Relaxed structures from a DFT study of CCHCHCHC adsorbed on Si-terminated Mo5Si3(110)

They can include metastable forms and reference structures, such as a clean host or a free molecule. Learned potentials proposed many of the starting structures, and made any amorphous part.

A slab (C5H3Mo30Si24), relaxed in rev-vdW-DF2 with the first 21 atoms held:
62
Lattice="10.0396 0 0 -0.743 10.012 0 0 0 25" pbc="T T F"
Si 9.141 0.834 6
Si 7.344 2.503 6
Si 5.547 4.172 6
Si 3.75 5.84 6
Si 1.953 7.509 6
Si 0.156 9.178 6
Mo 6.842 0.161 7.01
Mo 1.4 1.508 7.01
Mo 3.248 3.498 7.01
Mo 7.846 4.845 7.01
Mo -0.346 6.835 7.01
Mo 4.251 8.183 7.01
Si 4.121 0.834 7.129
Si 0.527 4.172 7.129
Si 6.973 7.509 7.129
Mo 8.93 2.409 8.058
Mo 5.758 2.597 8.058
Mo 5.335 5.746 8.058
Mo 2.164 5.935 8.058
Mo 1.741 9.083 8.058
Mo 8.61 9.272 8.058
Si 0.768 0.848 9.393
Si 7.474 0.82 9.393
Mo 1.412 3.349 9.434
Si 3.859 4.177 9.393
Si 7.222 4.173 9.376
Mo -0.358 4.994 9.431
Mo 7.858 6.687 9.431
Si 0.278 7.507 9.376
Si 3.64 7.503 9.393
Mo 6.087 8.331 9.434
Mo 5.01 0.009 9.478
Mo 3.232 1.66 9.478
Mo 8.938 2.405 10.722
Mo 5.75 2.588 10.712
Mo 5.331 5.754 10.722
Mo 2.168 5.927 10.722
Mo 1.749 9.093 10.712
Mo 8.601 9.275 10.722
Mo 7.871 4.872 11.728
Mo -0.371 6.809 11.727
Mo 6.842 0.177 11.845
Mo 1.403 1.491 11.847
Mo 3.266 3.498 11.846
Si 0.528 4.171 11.806
Si 6.971 7.51 11.807
Mo 4.235 8.183 11.846
Si 4.121 0.835 11.892
Si 7.358 2.548 12.736
Si 5.591 4.189 12.736
Si 1.909 7.492 12.736
Si 0.142 9.133 12.737
Si 9.142 0.834 12.795
Si 3.75 5.84 12.794
C 3.015 1.862 13.179
C 4.481 9.823 13.176
C 3.211 1.684 14.554
C 4.292 10.002 14.552
C 4.125 0.838 15.194
H 2.564 2.287 15.208
H 4.942 9.401 15.204
H 4.128 0.841 16.286

A slab (C5H3Mo30Si24), relaxed in rev-vdW-DF2 with the first 21 atoms held:
62
Lattice="10.0396 0 0 -0.743 10.012 0 0 0 25" pbc="T T F"
Si 9.141 0.834 6
Si 7.344 2.503 6
Si 5.547 4.172 6
Si 3.75 5.84 6
Si 1.953 7.509 6
Si 0.156 9.178 6
Mo 6.842 0.161 7.01
Mo 1.4 1.508 7.01
Mo 3.248 3.498 7.01
Mo 7.846 4.845 7.01
Mo -0.346 6.835 7.01
Mo 4.251 8.183 7.01
Si 4.121 0.834 7.129
Si 0.527 4.172 7.129
Si 6.973 7.509 7.129
Mo 8.93 2.409 8.058
Mo 5.758 2.597 8.058
Mo 5.335 5.746 8.058
Mo 2.164 5.935 8.058
Mo 1.741 9.083 8.058
Mo 8.61 9.272 8.058
Mo 5.021 -0.001 9.414
Si 0.754 0.836 9.396
Si 7.469 0.848 9.406
Mo 3.237 1.656 9.387
Mo 1.406 3.356 9.421
Si 3.871 4.192 9.396
Si 7.211 4.157 9.402
Mo -0.355 4.991 9.419
Mo 7.858 6.686 9.413
Si 0.294 7.519 9.402
Si 3.612 7.507 9.406
Mo 6.085 8.333 9.401
Mo 8.937 2.43 10.801
Mo 5.723 2.588 10.791
Mo 5.353 5.757 10.789
Mo 2.143 5.926 10.801
Mo 1.748 9.12 10.79
Mo 8.6 9.254 10.789
Si 4.114 0.841 11.714
Mo 1.486 1.545 11.726
Mo 3.217 3.41 11.726
Mo 7.879 4.915 11.743
Mo -0.413 6.797 11.743
Mo 6.9 0.107 11.836
Si 0.52 4.178 11.812
Si 6.979 7.503 11.776
Mo 4.309 8.129 11.835
Si 9.296 0.916 12.802
Si 7.311 2.563 12.79
Si 5.553 4.192 12.818
Si 3.679 5.68 12.803
Si 1.891 7.538 12.79
Si 0.136 9.169 12.818
C 7.687 1.022 13.754
C 3.455 7.278 13.754
C 4.907 9.428 14.025
C 4.635 8.011 14.089
C 6.3 9.804 14.09
H 4.856 0.153 14.173
H 5.508 7.401 14.365
H 6.973 8.978 14.367

A slab (C5H3Mo30Si24), relaxed in rev-vdW-DF2 with the first 21 atoms held:
62
Lattice="10.0396 0 0 -0.743 10.012 0 0 0 25" pbc="T T F"
Si 9.141 0.834 6
Si 7.344 2.503 6
Si 5.547 4.172 6
Si 3.75 5.84 6
Si 1.953 7.509 6
Si 0.156 9.178 6
Mo 6.842 0.161 7.01
Mo 1.4 1.508 7.01
Mo 3.248 3.498 7.01
Mo 7.846 4.845 7.01
Mo -0.346 6.835 7.01
Mo 4.251 8.183 7.01
Si 4.121 0.834 7.129
Si 0.527 4.172 7.129
Si 6.973 7.509 7.129
Mo 8.93 2.409 8.058
Mo 5.758 2.597 8.058
Mo 5.335 5.746 8.058
Mo 2.164 5.935 8.058
Mo 1.741 9.083 8.058
Mo 8.61 9.272 8.058
Mo 4.993 0.017 9.434
Si 0.792 0.825 9.396
Si 7.483 0.826 9.395
Mo 3.234 1.663 9.424
Si 3.889 4.154 9.4
Si 7.218 4.165 9.387
Mo -0.367 4.994 9.409
Mo 7.842 6.686 9.427
Si 0.27 7.523 9.391
Si 3.621 7.51 9.38
Mo 6.081 8.326 9.43
Mo 1.404 3.365 9.473
Mo 5.761 2.575 10.742
Mo 5.333 5.755 10.739
Mo 2.139 5.924 10.72
Mo 8.604 9.265 10.746
Mo 8.963 2.438 10.751
Mo 1.755 9.085 10.768
Mo 6.76 0.121 11.742
Mo 7.856 4.847 11.746
Mo -0.381 6.749 11.735
Mo 4.268 8.219 11.738
Si 4.07 0.865 11.8
Mo 3.231 3.564 11.831
Si 6.97 7.506 11.824
Mo 1.353 1.52 11.857
Si 0.496 4.218 11.88
Si 9.039 0.78 12.73
Si 7.347 2.493 12.768
Si 5.554 4.173 12.786
Si 3.763 5.886 12.764
Si 1.938 7.48 12.762
Si 0.095 9.036 12.771
C 1.64 3.123 13.154
C 0.596 0.566 13.77
C 1.417 3.35 14.517
H 1.557 4.369 14.908
C 0.805 1.029 15.095
C 1.092 2.343 15.443
H 0.691 0.307 15.914
H 1.094 2.607 16.504

A slab (C5H3Mo30Si24), relaxed in rev-vdW-DF2 with the first 21 atoms held:
62
Lattice="10.0396 0 0 -0.743 10.012 0 0 0 25" pbc="T T F"
Si 9.141 0.834 6
Si 7.344 2.503 6
Si 5.547 4.172 6
Si 3.75 5.84 6
Si 1.953 7.509 6
Si 0.156 9.178 6
Mo 6.842 0.161 7.01
Mo 1.4 1.508 7.01
Mo 3.248 3.498 7.01
Mo 7.846 4.845 7.01
Mo -0.346 6.835 7.01
Mo 4.251 8.183 7.01
Si 4.121 0.834 7.129
Si 0.527 4.172 7.129
Si 6.973 7.509 7.129
Mo 8.93 2.409 8.058
Mo 5.758 2.597 8.058
Mo 5.335 5.746 8.058
Mo 2.164 5.935 8.058
Mo 1.741 9.083 8.058
Mo 8.61 9.272 8.058
Si 0.768 0.848 9.393
Si 7.475 0.82 9.393
Mo 1.413 3.35 9.434
Si 3.859 4.178 9.393
Si 7.222 4.173 9.376
Mo -0.358 4.994 9.431
Mo 7.858 6.687 9.431
Si 0.278 7.507 9.376
Si 3.641 7.503 9.394
Mo 6.087 8.331 9.434
Mo 5.01 0.009 9.478
Mo 3.232 1.66 9.478
Mo 8.937 2.405 10.722
Mo 5.751 2.587 10.711
Mo 5.331 5.754 10.723
Mo 2.168 5.927 10.722
Mo 1.75 9.092 10.713
Mo 8.601 9.276 10.722
Mo 7.871 4.872 11.728
Mo -0.371 6.808 11.728
Mo 6.838 0.178 11.848
Mo 1.399 1.491 11.845
Mo 3.264 3.497 11.845
Si 0.529 4.17 11.807
Si 6.972 7.509 11.806
Mo 4.233 8.182 11.848
Si 4.123 0.832 11.892
Si 7.356 2.547 12.737
Si 5.589 4.187 12.735
Si 1.907 7.49 12.738
Si 0.141 9.133 12.736
Si 9.14 0.834 12.795
Si 3.749 5.839 12.795
C 3.024 1.857 13.174
C 4.49 9.817 13.182
C 3.197 1.666 14.55
C 4.279 9.984 14.556
C 4.099 0.809 15.196
H 2.545 2.267 15.201
H 4.924 9.38 15.211
H 4.084 0.796 16.287

A slab (C5H3Mo30Si24), relaxed in rev-vdW-DF2 with the first 21 atoms held:
62
Lattice="10.0396 0 0 -0.743 10.012 0 0 0 25" pbc="T T F"
Si 9.141 0.834 6
Si 7.344 2.503 6
Si 5.547 4.172 6
Si 3.75 5.84 6
Si 1.953 7.509 6
Si 0.156 9.178 6
Mo 6.842 0.161 7.01
Mo 1.4 1.508 7.01
Mo 3.248 3.498 7.01
Mo 7.846 4.845 7.01
Mo -0.346 6.835 7.01
Mo 4.251 8.183 7.01
Si 4.121 0.834 7.129
Si 0.527 4.172 7.129
Si 6.973 7.509 7.129
Mo 8.93 2.409 8.058
Mo 5.758 2.597 8.058
Mo 5.335 5.746 8.058
Mo 2.164 5.935 8.058
Mo 1.741 9.083 8.058
Mo 8.61 9.272 8.058
Mo 4.998 0.01 9.404
Si 0.785 0.844 9.422
Si 7.478 0.829 9.396
Mo 3.237 1.666 9.431
Mo 1.422 3.351 9.431
Si 3.873 4.17 9.397
Si 7.216 4.162 9.386
Mo -0.36 4.985 9.404
Mo 7.845 6.682 9.426
Si 0.274 7.519 9.396
Si 3.617 7.504 9.386
Mo 6.083 8.319 9.426
Mo 5.335 5.746 10.73
Mo 8.6 9.262 10.736
Mo 8.963 2.412 10.777
Mo 5.743 2.579 10.752
Mo 2.147 5.917 10.752
Mo 1.742 9.116 10.777
Mo 6.769 0.114 11.737
Mo 7.848 4.846 11.741
Mo -0.387 6.76 11.737
Mo 4.252 8.186 11.741
Si 4.156 0.785 11.76
Si 0.473 4.205 11.76
Si 6.966 7.502 11.829
Mo 3.258 3.51 11.873
Mo 1.418 1.529 11.98
Si 9.021 0.752 12.754
Si 7.328 2.475 12.777
Si 5.571 4.177 12.781
Si 3.754 5.866 12.781
Si 1.926 7.491 12.777
Si 0.082 9.051 12.754
C 2.379 2.581 13.461
C 0.53 0.57 13.807
C 2.399 2.618 14.843
C 0.753 0.818 15.193
H 3.057 3.342 15.339
C 1.623 1.775 15.672
H 0.199 0.213 15.919
H 1.723 1.89 16.755
